Relaxed surfaces of Tl4TeCl2 (I-42d)

Miller indices refer to the conventional cell with roughly a = 9.8 Å, c = 9.9 Å. A slab's termination, or an adsorbate's site, needn't be the most stable one. Unless it was free, the lattice is the bulk crystal's, which may come from another functional.

A (301) slab (32 Cl, 16 Te and 64 Tl atoms), relaxed in r2SCAN+rVV10 with the first 50 atoms held:
112
Lattice="16.1308 0 0 -5.6061 18.174 0 0 0 26.461" pbc="T T F"
Te 10.525 8.222 11.346
Te 7.722 17.309 11.346
Tl 1.053 6.007 11.483
Tl -1.75 15.094 11.483
Tl -0.33 1.605 11.639
Tl 7.735 1.68 11.571
Cl 7.456 4.788 11.628
Tl -3.133 10.692 11.639
Tl 4.932 10.767 11.571
Cl 4.653 13.875 11.628
Cl 3.833 7.712 11.723
Cl 1.03 16.799 11.723
Cl 2.487 3.255 11.818
Tl 10.713 5.012 11.807
Cl -0.316 12.342 11.818
Tl 7.91 14.099 11.807
Tl 4.007 0.53 11.875
Tl 1.204 9.617 11.875
Tl 7.09 7.869 11.963
Tl 4.287 16.956 11.963
Te 14.148 4.364 12.1
Te 11.344 13.451 12.1
Tl 13.561 7.452 12.923
Tl 10.758 16.539 12.923
Cl 10.553 1.701 13.231
Cl 7.75 10.788 13.231
Tl 4.827 4.758 13.538
Tl 2.024 13.845 13.538
Te 6.082 1.876 14.361
Te 3.279 10.963 14.361
Tl 9.938 8.748 14.498
Tl 7.135 17.835 14.498
Tl 0.489 4.421 14.586
Cl 0.21 7.529 14.643
Tl -2.314 13.508 14.586
Cl -2.593 16.616 14.643
Cl 15.521 1.366 14.738
Tl 8.555 4.346 14.654
Cl 12.718 10.453 14.738
Tl 5.752 13.433 14.654
Cl 11.372 5.996 14.833
Tl 3.467 7.753 14.822
Cl 8.569 15.083 14.833
Tl 0.664 16.84 14.822
Tl 12.892 3.271 14.89
Tl 10.089 12.358 14.89
Tl 2.648 1.523 14.978
Tl -0.155 10.61 14.978
Te 6.902 7.105 15.115
Te 4.099 16.192 15.115
Tl -2.42 17.459 7.638
Tl 0.407 8.385 7.666
Cl 3.939 15.021 8.058
Tl 6.125 16.799 8.25
Tl 8.035 3.162 8.439
Te 1.643 5.551 8.436
Te -1.142 14.696 8.412
Tl 12.205 8.016 8.611
Cl 14.685 1.957 8.665
Tl 4.247 8.034 8.715
Cl 11.968 11.067 8.687
Tl 5.485 12.559 8.657
Cl 8.033 14.207 8.732
Tl 1.385 17.045 8.672
Tl 9.498 17.067 8.682
Cl 9.58 0.772 8.802
Tl 1.735 2.395 8.819
Cl 10.914 4.988 8.78
Tl -0.99 11.547 8.849
Tl 14.415 4.957 8.86
Tl 11.655 14.06 8.882
Te 5.145 1.63 9.045
Cl 6.952 9.52 9.019
Tl 8.52 6.787 9.148
Te 2.411 10.586 9.067
Tl 4.489 4.701 9.924
Tl 1.876 13.729 9.961
Cl -1.316 8.087 10.111
Cl -4.022 17.205 10.16
Tl 9.233 11.158 10.321
Tl 12.07 2.068 10.401
Tl 9.07 1.14 16.071
Tl 6.323 10.269 16.144
Cl 3.433 4.571 16.324
Cl 0.555 13.611 16.279
Tl -2.256 7.591 16.521
Tl 10.944 16.529 16.496
Tl 9.376 7.085 17.306
Te -1.066 4.678 17.406
Te -3.859 13.643 17.417
Cl 9.116 10.211 17.453
Cl 11.884 1.468 17.631
Tl 5.501 2.189 17.602
Tl 1.3 7.222 17.647
Tl 2.711 11.268 17.581
Tl -1.572 16.326 17.586
Cl 8.484 4.223 17.686
Tl 12.194 10.497 17.743
Cl 5.603 13.453 17.727
Tl 15.095 1.37 17.791
Tl 5.662 5.948 17.837
Cl 4.179 8.63 17.787
Tl 8.644 13.521 17.826
Tl 2.761 14.979 17.781
Cl 1.342 17.722 17.795
Te 2.388 0.847 18.034
Te -0.385 9.878 18.045
Tl 11.784 4.298 18.051
Tl 5.705 16.651 18.201
Cl 8.511 16.436 18.393
Tl 1.89 3.86 18.8
Tl -0.946 12.928 18.785

A (321) slab (20 Cl, 10 Te and 40 Tl atoms), relaxed in r2SCAN+rVV10 with the first 41 atoms held:
70
Lattice="8.3128 0 0 -2.2577 20.8798 0 0 0 30.3267" pbc="T T F"
Tl 7.078 1.109 11.507
Tl 4.692 14.095 11.649
Cl 5.801 7.693 11.656
Tl 3.418 10.397 11.792
Tl -0.738 10.43 11.887
Cl 3.948 2.841 11.974
Te 0 4.331 12.133
Tl 3.101 5.962 12.293
Tl 2.053 16.346 12.312
Tl 6.103 18.213 12.685
Te 1.591 12.899 12.77
Tl 0.771 20.736 12.941
Cl 1.645 8.369 13.644
Cl 5.539 11.816 13.805
Tl -0.927 14.503 14.053
Cl 0.054 0.207 14.203
Tl 7.257 6.609 14.195
Tl 5.984 2.912 14.338
Tl 1.828 2.944 14.434
Cl 4.256 16.235 14.52
Te 0.308 17.725 14.68
Tl 3.409 19.356 14.839
Tl 4.619 8.86 14.858
Tl 0.356 10.727 15.231
Te 4.156 5.414 15.316
Tl 3.336 13.25 15.488
Cl 4.21 0.883 16.191
Cl -0.208 4.33 16.351
Tl 1.639 7.017 16.6
Cl 0.362 13.601 16.749
Tl -0.748 20.003 16.742
Tl 6.292 16.306 16.885
Tl 2.135 16.338 16.98
Cl 6.822 8.749 17.066
Te 2.874 10.239 17.226
Tl 7.185 1.374 17.405
Tl 5.974 11.87 17.386
Tl 2.922 3.242 17.778
Te 4.464 18.808 17.863
Tl 5.902 5.764 18.034
Cl 4.518 14.277 18.737
Tl 3.073 12.398 7.999
Tl 4.714 20.02 8.558
Cl 6.969 2.153 8.698
Tl 6.84 8.873 8.927
Cl 2.994 15.063 9.301
Tl 0.937 17.931 9.319
Cl 1.208 10.239 9.472
Te 5.622 11.717 9.632
Tl 1.679 2.694 9.709
Tl 0.26 13.479 9.778
Tl 5.861 4.587 10.178
Te -0.962 20.38 10.29
Cl -0.833 16.001 11.031
Cl 3.019 19.287 11.016
Cl 0.038 17.755 18.911
Tl 1.818 12.647 19.036
Tl 1.919 20.422 19.036
Cl 2.958 5.983 19.42
Tl 0.691 8.805 19.399
Tl 4.746 8.836 19.54
Cl 1.191 1.425 19.842
Te 5.452 2.658 19.771
Tl -0.064 4.077 19.826
Tl -1.973 19.281 20.345
Te 7.036 11.174 20.369
Tl 4.685 12.962 21.333
Tl 3.11 3.766 21.39
Cl 2.776 10.392 21.351
Tl 0.851 12.298 22.266

A (100) slab (12 Cl, 6 Te and 24 Tl atoms), relaxed in r2SCAN+rVV10:
42
Lattice="9.5095 0 0 0 9.775 0 0 0 28.6642" pbc="T T F"
Tl 4.981 4.82 7.025
Cl 3.901 7.265 8.096
Cl 7.309 5.996 8.265
Tl 0.994 6.795 8.395
Tl 7.926 3.011 8.888
Tl 6.538 9.083 8.876
Te 4.806 2.588 9.489
Te 0.203 9.709 9.6
Tl 1.701 3.021 10.203
Tl 3.282 9.315 10.396
Tl 5.242 5.639 10.936
Cl 2.199 6.126 11.174
Tl 8.645 6.865 11.337
Cl 8.131 3.741 11.74
Cl 6.255 8.8 11.937
Tl 8.91 0.703 12.648
Tl 5.483 2.15 12.664
Cl 2.417 1.54 12.758
Tl 3.106 8.082 13.655
Tl 1.652 4.447 13.78
Te 4.755 5.189 14.332
Te 0 7.504 14.332
Tl 7.857 4.447 14.884
Tl 6.403 8.082 15.01
Cl 7.093 1.54 15.906
Tl 0.599 0.703 16.017
Tl 4.026 2.15 16
Cl 3.255 8.8 16.727
Cl 1.379 3.741 16.924
Tl 0.865 6.865 17.327
Cl 7.31 6.126 17.49
Tl 4.267 5.639 17.728
Tl 6.228 9.315 18.268
Tl 7.809 3.021 18.462
Te 9.306 9.709 19.065
Te 4.704 2.588 19.176
Tl 1.583 3.011 19.776
Tl 2.972 9.083 19.789
Tl 8.515 6.795 20.269
Cl 2.201 5.996 20.399
Cl 5.609 7.265 20.568
Tl 4.528 4.82 21.639

A (100) slab (20 Cl, 10 Te and 40 Tl atoms), relaxed in r2SCAN+rVV10:
70
Lattice="9.5095 0 0 0 9.775 0 0 0 38.1737" pbc="T T F"
Tl 5.043 4.76 7.011
Cl 3.931 7.197 8.061
Cl 7.341 5.937 8.334
Tl 1.003 6.755 8.349
Tl 6.556 9.024 8.834
Tl 7.938 2.942 8.946
Te 4.794 2.531 9.456
Te 0.203 9.634 9.612
Tl 1.709 2.93 10.255
Tl 3.296 9.231 10.371
Tl 5.228 5.573 10.91
Cl 2.19 6.088 11.11
Tl 8.662 6.79 11.395
Cl 8.106 3.663 11.802
Cl 6.261 8.723 11.877
Tl 5.49 2.053 12.628
Tl 8.903 0.609 12.667
Cl 2.425 1.416 12.795
Tl 3.075 7.986 13.638
Tl 1.597 4.377 13.722
Te 4.728 5.057 14.283
Te 0.003 7.42 14.445
Tl 7.821 4.397 14.983
Tl 6.358 8.049 14.981
Cl 7.121 1.324 15.826
Tl 4.087 1.994 15.942
Tl 0.669 0.703 15.97
Cl 3.302 8.676 16.677
Cl 1.449 3.783 16.754
Tl 4.086 5.579 17.431
Cl 7.124 6.214 17.52
Tl 0.694 6.857 17.512
Tl 7.868 3.153 18.387
Tl 6.392 9.295 18.411
Te 0 0.158 19.087
Te 4.755 2.521 19.087
Tl 1.642 3.153 19.787
Tl 3.118 9.295 19.763
Tl 5.424 5.579 20.742
Cl 2.385 6.214 20.654
Tl 8.816 6.857 20.662
Cl 8.06 3.783 21.42
Cl 6.207 8.676 21.497
Tl 8.84 0.703 22.204
Tl 5.422 1.994 22.232
Cl 2.388 1.324 22.348
Tl 1.688 4.397 23.191
Tl 3.151 8.049 23.193
Te 9.506 7.42 23.729
Te 4.782 5.057 23.891
Tl 7.913 4.377 24.452
Tl 6.434 7.986 24.536
Cl 7.085 1.416 25.379
Tl 0.607 0.609 25.506
Tl 4.019 2.053 25.546
Cl 3.249 8.723 26.297
Cl 1.403 3.663 26.372
Tl 0.848 6.79 26.779
Cl 7.319 6.088 27.064
Tl 4.282 5.573 27.263
Tl 6.214 9.231 27.803
Tl 7.8 2.93 27.918
Te 9.307 9.634 28.562
Te 4.715 2.531 28.718
Tl 1.571 2.942 29.227
Tl 2.953 9.024 29.34
Cl 2.168 5.937 29.84
Tl 8.506 6.755 29.824
Cl 5.579 7.197 30.113
Tl 4.467 4.76 31.163

A (301) slab (16 Cl, 8 Te and 32 Tl atoms), relaxed in r2SCAN+rVV10 with the first 25 atoms held:
56
Lattice="9.5095 0 0 4.7547 15.4141 0 0 0 26.1532" pbc="T T F"
Te 4.755 12.481 11.346
Tl 4.08 2.777 11.483
Tl 7.878 0.158 11.639
Tl 10.184 7.887 11.571
Cl 7.132 8.536 11.628
Cl 3.27 5.936 11.723
Cl 7.132 3.336 11.818
Tl 7.878 11.714 11.807
Tl 10.184 3.985 11.875
Tl 4.08 9.095 11.963
Te 9.509 14.805 12.1
Tl 6.386 15.155 12.923
Cl 10.994 10.585 13.231
Tl 6.386 6.015 13.538
Te 9.509 6.365 14.361
Tl 4.08 12.075 14.498
Tl 5.43 1.771 14.586
Cl 2.377 2.42 14.643
Tl 7.878 9.456 14.654
Cl 12.779 15.234 14.738
Tl 3.123 5.599 14.822
Cl 7.132 12.634 14.833
Tl 10.184 13.284 14.89
Tl 8.835 2.979 14.978
Te 4.755 8.689 15.115
Tl 1.579 2.883 7.688
Cl 5.88 8.175 7.924
Tl 4.823 10.783 8.178
Te 4.64 3.2 8.437
Tl 3.098 6.39 8.641
Tl 8.621 8.902 8.646
Tl 5.524 14.102 8.675
Cl 11.985 14.639 8.689
Cl 7.877 11.897 8.792
Tl 9.052 15.287 8.832
Tl 7.71 2.47 8.865
Te 9.496 5.417 9.128
Cl 11.908 9.394 9.093
Tl 6.364 5.842 9.927
Cl 1.406 1.2 10.194
Tl 11.082 12.145 10.36
Tl 11.091 9.04 16.085
Cl 6.145 4.618 16.36
Tl 1.718 0.085 16.487
Tl 5.508 11.031 17.28
Te 4.865 0.36 17.482
Tl 9.013 5.924 17.556
Tl 2.988 3.396 17.659
Cl 7.951 9.4 17.73
Cl 11.782 11.716 17.68
Tl 12.663 14.83 17.703
Cl 2.477 6.504 17.803
Tl 5.464 7.173 17.845
Te 9.459 2.515 18.053
Tl 9.057 12.435 18.066
Tl 6.424 2.972 18.834

A (201) slab (20 Cl, 10 Te and 40 Tl atoms), relaxed in r2SCAN+rVV10 with the first 28 atoms held:
70
Lattice="9.5095 0 0 0 21.74 0 0 0 25.7475" pbc="T T F"
Tl 3.123 1.176 10.92
Tl 8.835 3.792 11.129
Te 0 0.353 11.27
Cl 2.377 4.299 11.538
Tl 6.386 13.188 11.476
Tl 5.43 4.934 11.685
Cl 8.024 6.887 11.805
Cl 1.485 17.757 11.805
Tl 5.43 8.84 11.925
Tl 6.386 0.586 12.134
Cl 2.377 9.475 12.071
Te 0 13.421 12.339
Tl 8.835 9.982 12.481
Tl 3.123 12.598 12.689
Tl 7.878 16.441 13.058
Tl 4.08 19.057 13.267
Te 4.755 15.618 13.408
Tl 1.631 6.713 13.614
Cl 7.132 19.564 13.676
Tl 0.675 20.199 13.822
Cl 3.27 0.412 13.943
Cl 6.24 11.282 13.943
Tl 0.675 2.365 14.063
Cl 7.132 3 14.209
Tl 1.631 15.851 14.272
Te 4.755 6.946 14.477
Tl 4.08 3.507 14.618
Tl 7.878 6.123 14.827
Tl 6.442 4.371 7.379
Cl 8.145 20.124 7.712
Tl 5.497 21.625 7.706
Cl 2.371 0.721 7.887
Tl 8.941 1.283 8.134
Te 9.468 4.862 8.192
Tl 2.951 3.73 8.39
Tl 4.218 10.157 8.834
Tl 7.925 7.784 8.928
Te 4.888 6.797 9.089
Tl 1.531 19.817 9.214
Cl 6.9 10.83 9.441
Cl 6.123 2.421 9.586
Cl 3.141 13.101 9.715
Tl 0.656 11.495 9.822
Tl 0.676 15.506 9.942
Tl 1.723 6.881 10.033
Cl 7.19 15.856 9.981
Tl 4.272 16.538 10.262
Te 4.726 19.947 10.257
Tl 7.81 19.047 10.434
Tl 3.073 10.043 15.075
Te 9.467 9.138 15.465
Tl 9.021 12.674 15.529
Tl 6.341 0.185 15.696
Cl 2.421 13.094 15.827
Tl 5.485 13.613 15.78
Cl 7.897 15.684 16.044
Cl 2.303 18.291 16.157
Cl 1.34 5.004 16.276
Tl 6.369 9.254 16.399
Tl 8.569 18.688 16.505
Te 9.465 0.527 16.581
Tl 4.715 16.795 16.766
Tl 3.064 21.223 16.878
Tl 7.707 3.383 17.193
Cl 5.816 19.341 17.321
Te 4.597 2.738 17.598
Tl 4.195 5.909 17.627
Cl 7.23 6.662 17.867
Tl 0.551 7.314 18.003
Tl 1.518 2.807 18.387

A (112) slab (12 Cl, 6 Te and 24 Tl atoms), relaxed in r2SCAN+rVV10 with the first 18 atoms held:
42
Lattice="8.3128 0 0 0 13.4484 0 0 0 25.8534" pbc="T T F"
Tl 6.187 10.763 10.746
Tl 2.03 12.772 10.746
Tl 0.43 4.993 11.153
Tl 4.587 5.094 11.153
Cl 2.466 2.731 11.848
Cl 6.622 7.355 11.848
Cl 3.487 10.717 12.59
Cl 7.643 12.817 12.59
Tl 4.669 0.676 12.664
Tl 0.512 9.41 12.664
Te 6.414 3.362 13.207
Te 2.258 6.724 13.207
Tl 0.619 1.631 14.312
Tl 4.775 8.456 14.312
Tl 3.313 4.038 14.7
Tl 7.47 6.048 14.7
Tl 5.869 11.717 15.107
Tl 1.713 11.818 15.107
Tl 3.21 11.597 7.361
Tl 7.367 11.937 7.361
Cl 1.241 0.568 7.98
Cl 5.397 9.519 7.98
Tl 3.392 2.76 8.632
Tl 7.549 7.326 8.632
Cl 6.285 4.197 8.861
Cl 2.128 5.89 8.861
Te 0.961 10.102 9.382
Te 5.118 13.433 9.382
Tl 7.639 1.84 10.091
Tl 3.482 8.247 10.091
Cl 3.656 0.704 16.107
Cl 7.812 9.382 16.107
Tl 6.061 2.841 16.486
Tl 1.905 7.245 16.486
Cl 0.625 4.005 16.672
Cl 4.782 6.081 16.672
Te 3.558 10.196 17.285
Te 7.715 13.339 17.285
Tl 1.737 1.826 18.208
Tl 5.893 8.261 18.208
Tl 0.575 10.604 18.57
Tl 4.731 12.93 18.57

A (001) slab (12 Cl, 6 Te and 24 Tl atoms), relaxed in r2SCAN+rVV10:
42
Lattice="9.5095 0 0 0 9.5095 0 0 0 29.0624" pbc="T T F"
Cl 6.13 6.895 7.473
Tl 6.527 3.977 7.873
Tl 3.227 5.631 7.924
Te 0.041 4.633 8.576
Tl 8.743 7.669 8.851
Tl 0.587 1.6 9.144
Cl 2.404 7.942 9.573
Cl 7.196 1.394 9.785
Tl 5.434 7.906 10.221
Tl 4.078 1.615 10.309
Te 4.744 4.723 10.855
Tl 1.612 5.477 11.431
Tl 7.886 4.107 11.47
Cl 1.412 2.35 11.977
Cl 8.067 7.215 11.985
Tl 1.578 8.821 12.711
Tl 7.831 0.749 12.764
Te 4.659 0.152 13.256
Tl 5.443 6.513 13.81
Tl 4.061 3.224 13.916
Cl 7.132 3.407 14.531
Cl 2.377 6.363 14.531
Tl 0.694 3.224 15.146
Tl 8.822 6.513 15.253
Te 0.096 0.152 15.806
Tl 6.433 0.749 16.299
Tl 3.176 8.821 16.351
Cl 3.343 2.35 17.085
Cl 6.197 7.215 17.078
Tl 6.378 4.107 17.593
Tl 3.143 5.477 17.632
Te 0.011 4.723 18.208
Tl 0.677 1.615 18.753
Tl 8.83 7.906 18.841
Cl 7.069 1.394 19.277
Cl 2.351 7.942 19.489
Tl 4.167 1.6 19.919
Tl 5.521 7.669 20.212
Te 4.713 4.633 20.486
Tl 1.527 5.631 21.138
Tl 7.738 3.977 21.189
Cl 8.134 6.895 21.589

A (114) slab (20 Cl, 10 Te and 40 Tl atoms), relaxed in r2SCAN+rVV10 with the first 29 atoms held:
70
Lattice="13.4484 0 0 6.7242 14.309 0 0 0 27.3473" pbc="T T F"
Tl 8.355 12.598 11.332
Tl 18.542 11.327 11.794
Cl 7.355 9.178 11.899
Te 6.724 5.008 12.114
Tl 9.41 6.836 12.074
Tl 12.772 13.896 12.109
Cl 12.817 7.992 12.33
Tl 8.456 2.283 12.48
Tl 11.717 1.012 12.942
Cl 16.18 13.173 13.047
Tl 14.125 10.831 13.223
Tl 4.038 3.581 13.257
Te 16.811 9.003 13.262
Cl 10.717 11.987 13.478
Tl 15.079 6.278 13.628
Tl 11.818 5.007 14.09
Cl 14.079 2.859 14.195
Tl 2.686 0.516 14.371
Tl 6.048 7.576 14.405
Te 6.724 12.997 14.411
Cl 6.093 1.673 14.626
Tl 8.456 10.273 14.777
Tl 11.717 9.001 15.239
Cl 9.455 6.853 15.344
Tl 7.401 4.511 15.519
Te 10.086 2.683 15.559
Tl 17.487 11.571 15.554
Cl 3.993 5.667 15.775
Tl 15.079 14.267 15.925
Tl 11.699 9.938 7.424
Cl 6.258 6.297 8.088
Cl 9.548 11.539 8.546
Tl 11.652 13.824 8.525
Tl 7.412 9.126 8.644
Te 10.234 7.451 8.853
Tl 8.52 4.685 9.01
Cl 17.473 10.386 9.155
Tl 5.105 3.513 9.525
Cl 7.309 1.245 9.726
Tl 16.165 13.208 9.751
Tl 12.739 5.979 9.999
Te 13.38 11.368 9.951
Tl 15.26 8.768 10.083
Cl 19.42 14.255 10.321
Tl 4.933 7.294 10.575
Tl 14.15 2.631 10.788
Cl 2.731 5.122 10.858
Tl 10.696 9.922 11.047
Te 3.395 0.994 11.083
Cl 10.852 4.023 11.314
Tl 11.831 12.923 16.272
Tl 12.805 1.18 16.607
Tl 16.298 8.411 16.573
Cl 14.209 10.841 16.691
Tl 15.221 4.057 16.83
Te 13.417 6.713 16.808
Cl 6.11 9.64 17.007
Tl 5.175 2.543 17.537
Cl 2.773 0.431 17.74
Tl 10.581 5.178 17.674
Tl 7.349 12.387 17.73
Te 10.201 10.562 17.888
Tl 8.239 7.943 18.044
Cl 17.516 13.61 18.051
Cl 7.474 4.408 18.605
Te 6.775 0.149 18.931
Tl 12.963 9.19 18.85
Tl 9.296 2.106 18.969
Tl 15.408 12.001 19.246
Tl 10.677 13.184 19.89

A (105) slab (24 Cl, 12 Te and 48 Tl atoms), relaxed in r2SCAN+rVV10 with the first 33 atoms held:
84
Lattice="9.5095 0 0 4.7547 24.2709 0 0 0 25.9035" pbc="T T F"
Tl 4.08 5.402 11.03
Tl 11.141 11.232 11.029
Cl 10.994 14.35 11.037
Tl 11.141 17.467 11.044
Tl 13.589 23.298 11.044
Tl 7.878 16.145 11.316
Tl 5.43 20.102 11.701
Cl 7.132 23.283 11.695
Te 4.755 16.925 11.755
Cl 8.024 9.693 11.994
Te 4.755 2.461 12.234
Cl 11.887 20.373 12.293
Tl 10.184 23.554 12.288
Tl 7.878 3.24 12.673
Tl 1.631 1.918 12.944
Tl 8.835 20.358 12.945
Cl 1.485 5.035 12.952
Tl 1.631 8.153 12.959
Tl 4.08 13.983 12.959
Tl 7.878 6.831 13.231
Tl 5.43 10.788 13.616
Cl 7.132 13.968 13.61
Te 4.755 7.61 13.67
Cl 8.024 0.378 13.909
Te 9.509 17.417 14.149
Cl 2.377 11.059 14.208
Tl 10.184 14.239 14.203
Tl 12.633 18.196 14.587
Tl 4.08 4.669 14.874
Tl 8.835 11.043 14.86
Tl 6.386 16.874 14.859
Cl 6.24 19.991 14.867
Tl 6.386 23.109 14.874
Tl 6.489 12.193 7.274
Tl 13.347 24.191 7.413
Tl 2.989 10.303 7.592
Te 9.498 11.383 8.097
Tl 10.123 14.597 8.097
Cl 12.059 17.599 8.104
Cl 3.295 4.04 8.437
Cl 7.166 14.792 8.448
Tl 5.512 18.149 8.395
Te 4.902 21.312 8.461
Tl 11.4 20.487 9.116
Tl 7.946 21.87 9.132
Cl 11.023 23.69 9.105
Tl 6.278 2.718 9.177
Tl 4.1 14.964 9.199
Tl 8.867 8.479 9.292
Tl 3.09 1.28 9.386
Cl 2.333 8.343 9.659
Tl 10.231 4.997 9.778
Te 9.481 1.928 9.904
Te 4.751 11.693 10.065
Cl 8.079 19.025 10.126
Cl 7.096 5.419 10.325
Tl 5.41 8.502 10.499
Tl 7.811 12.557 10.842
Tl 12.612 21.78 15.13
Cl 7.126 4.704 15.501
Tl 5.437 1.512 15.572
Cl 3.344 15.226 15.699
Te 9.503 22.562 15.68
Te 9.496 8.115 15.937
Cl 2.408 1.751 16.195
Tl 10.242 4.968 16.152
Tl 3.058 8.801 16.567
Cl 6.242 10.594 16.694
Tl 6.309 7.308 16.774
Tl 3.17 12.447 16.823
Tl 6.622 13.845 16.821
Tl 8.882 19.535 16.752
Tl 8.771 1.496 16.872
Cl 11.909 19.435 17.349
Te 9.635 12.981 17.416
Cl 3.316 6.069 17.451
Tl 10.241 16.25 17.456
Cl 7.319 16.627 17.772
Tl 5.306 19.7 17.833
Te 4.822 22.852 17.801
Tl 7.979 24.103 18.29
Tl 8.561 10.12 18.44
Cl 6.194 1.071 18.466
Tl 11.295 22.428 18.68

A (310) slab (16 Cl, 8 Te and 32 Tl atoms), relaxed in r2SCAN+rVV10 with the first 23 atoms held:
56
Lattice="9.775 0 0 -4.8875 15.0358 0 0 0 25.8395" pbc="T T F"
Tl 7.918 1.851 10.695
Tl 5.474 9.279 10.74
Te 2.444 7.518 10.864
Tl 5.474 5.757 10.989
Tl -1.857 13.185 11.034
Cl 1.222 0.847 11.146
Tl 1.857 10.695 11.212
Cl -1.222 4.793 11.521
Tl 4.301 1.379 12.11
Te 4.887 12.029 12.368
Tl -0.587 7.642 12.625
Cl 3.666 4.229 13.214
Tl 1.857 13.363 13.524
Cl 6.109 8.175 13.589
Tl 0.587 3.265 13.747
Tl -1.857 10.873 13.702
Te 7.331 1.504 13.871
Tl 3.031 7.17 14.041
Tl -4.301 14.778 13.996
Tl 6.744 4.68 14.219
Cl 1.222 9.868 14.154
Cl -1.222 13.814 14.528
Tl 4.301 10.401 15.118
Tl 7.406 4.104 7.333
Tl -3.157 10.457 7.436
Cl 8.481 1.281 7.537
Tl 5.533 0.494 7.72
Cl 0.623 5.012 7.8
Tl 3.18 7.519 7.759
Te -2.414 13.524 7.908
Tl 0.434 12.095 8.111
Tl 1.684 1.643 8.181
Cl 6.062 7.007 8.185
Cl 3.795 10.571 8.436
Tl -0.713 7.108 9.318
Te 4.929 3.071 9.368
Tl 4.373 13.558 9.394
Cl -1.162 10.267 9.868
Cl 1.2 14.101 10.356
Tl 1.879 4.267 10.482
Te 0.017 6.086 15.365
Tl 4.413 1.624 15.637
Cl 3.667 13.167 16.242
Tl 3.142 4.85 16.511
Tl 6.605 7.502 16.506
Cl 1.31 2.406 16.641
Tl 0.605 12.352 16.819
Tl 0.643 8.904 16.943
Te -2.491 10.655 16.869
Cl 6.208 3.907 17.096
Tl 7.782 0.978 17.163
Tl -2.805 14.083 17.218
Cl 3.669 8.042 17.485
Tl -0.711 4.233 17.884
Te 0.086 14.972 18.202
Tl 4.531 10.811 18.411

A (103) slab (16 Cl, 8 Te and 32 Tl atoms), relaxed in r2SCAN+rVV10 with the first 25 atoms held:
56
Lattice="9.5095 0 0 4.7547 15.0783 0 0 0 27.5529" pbc="T T F"
Cl 2.377 0.471 11.754
Te 4.755 3.961 11.85
Tl 11.141 9.699 11.847
Tl 7.878 4.789 12.186
Cl 10.994 6.606 12.235
Tl 5.43 12.396 12.163
Tl 5.43 0.816 12.307
Tl 7.878 8.422 12.284
Tl 1.631 3.512 12.624
Te 4.755 9.251 12.621
Cl 11.887 12.74 12.717
Tl 8.835 12.807 13.365
Cl 8.024 2.108 13.776
Tl 4.08 6.486 14.188
Cl 7.132 6.554 14.836
Tl 1.631 0.703 14.929
Te 9.509 10.043 14.932
Tl 5.43 3.4 15.246
Tl 12.633 10.871 15.269
Cl 6.24 12.688 15.318
Tl 10.184 6.898 15.39
Tl 12.633 14.504 15.367
Te 4.755 0.255 15.703
Tl 6.386 9.595 15.706
Cl 2.377 3.744 15.799
Tl 8.615 0.853 7.482
Cl 3.326 5.015 7.888
Tl 6.319 3.888 8.785
Te 4.867 13.175 8.854
Cl 12.014 9.503 8.956
Tl 3.066 2.443 9.144
Tl 10.281 6.315 9.064
Cl 6.265 0.611 9.206
Tl 5.451 9.957 9.193
Tl 7.908 13.83 9.342
Tl 11.362 12.445 9.515
Te 9.492 3.164 9.705
Cl 7.172 6.675 9.711
Tl 4.136 6.819 10.223
Cl 8.08 11.201 10.787
Tl 8.811 0.393 11.189
Tl 8.777 3.775 16.376
Cl 3.307 8.171 16.887
Tl 8.872 12.351 17.202
Cl 11.928 12.59 17.94
Te 9.529 0.999 17.993
Tl 6.615 6.887 17.984
Tl 3.177 1.962 18.108
Tl 3.15 5.583 18.219
Tl 5.342 12.807 18.282
Tl 10.219 9.31 18.397
Cl 6.258 3.563 18.451
Tl 6.427 0.403 18.707
Te 9.62 6.105 18.729
Cl 7.259 9.812 18.682
Tl 8.642 3.409 20.145

A (510) slab (24 Cl, 12 Te and 48 Tl atoms), relaxed in r2SCAN+rVV10 with the first 34 atoms held:
84
Lattice="9.775 0 0 -4.8875 24.2445 0 0 0 25.5059" pbc="T T F"
Tl 5.474 0.799 10.637
Tl 4.301 14.329 10.846
Tl 1.857 2.263 10.93
Tl -3.031 20.117 11.028
Te -2.444 23.312 10.979
Tl -0.587 8.051 11.112
Tl 0.587 21.58 11.321
Tl 3.031 17.668 11.514
Cl 1.222 14.977 11.737
Te 4.887 3.73 11.912
Cl -1.222 11.015 11.854
Cl 3.666 20.69 11.969
Cl 6.109 16.727 12.087
Tl -1.857 14.036 12.309
Tl 5.474 10.124 12.502
Tl 4.301 23.654 12.711
Te 2.444 8.392 12.844
Tl 1.857 11.588 12.795
Tl 1.857 5.197 12.893
Tl -0.587 17.375 12.977
Tl 5.474 6.66 13.186
Tl 7.918 2.748 13.379
Cl 6.109 0.057 13.602
Cl -1.222 20.34 13.719
Cl 8.553 5.77 13.834
Te 4.887 13.055 13.777
Cl 1.222 1.808 13.952
Tl -1.857 23.361 14.174
Tl 5.474 19.449 14.367
Tl -0.587 8.734 14.576
Te 2.444 17.717 14.709
Tl 1.857 20.912 14.66
Tl 4.301 2.456 14.842
Tl 1.857 14.522 14.758
Tl 6.7 1.641 7.246
Tl 6.885 7.821 7.344
Te 7.285 4.723 7.353
Tl 0.506 3.757 7.65
Tl 4.543 13.541 7.6
Tl 2.364 19.341 7.865
Tl -1.667 23.096 7.897
Cl 3.808 1.841 8.231
Cl 3.651 16.338 8.181
Te -0.115 9.341 8.27
Cl 5.185 20.251 8.362
Cl 1.167 22.302 8.355
Tl 4.344 4.938 8.92
Tl 0.602 15.674 8.914
Tl -3.21 17.192 9.101
Te -2.491 13.931 9.181
Tl 6.832 10.673 9.298
Tl 0.533 12.147 9.347
Cl 8.787 1.769 9.475
Tl 2.838 8.387 9.527
Tl 4.11 22.761 9.492
Cl 1.174 5.612 9.875
Cl 3.587 11.453 9.98
Te 0.001 18.596 10.146
Cl 6.048 7.393 10.215
Tl 7.888 4.712 10.501
Tl -1.839 11.945 14.986
Tl 5.472 15.951 15.228
Cl 6.143 9.47 15.426
Te 4.867 22.428 15.536
Cl 3.687 5.349 15.672
Cl 1.369 11.342 15.962
Tl 2.904 8.289 16.174
Tl 0.611 4.604 16.289
Cl -1.011 14.691 16.338
Tl -0.69 17.945 16.282
Te 7.286 2.861 16.532
Tl 6.955 6.309 16.511
Tl 4.31 11.752 16.636
Tl 1.719 23.912 16.584
Tl 0.59 1.13 16.805
Te 0.05 7.406 17.313
Cl -3.617 18.805 17.251
Tl -2.168 21.539 17.271
Cl 3.303 14.732 17.426
Cl 3.659 0.473 17.47
Cl 0.799 20.24 17.463
Tl 3.185 18.17 17.784
Tl 4.573 3.291 18.087
Tl 0.797 13.293 18.137
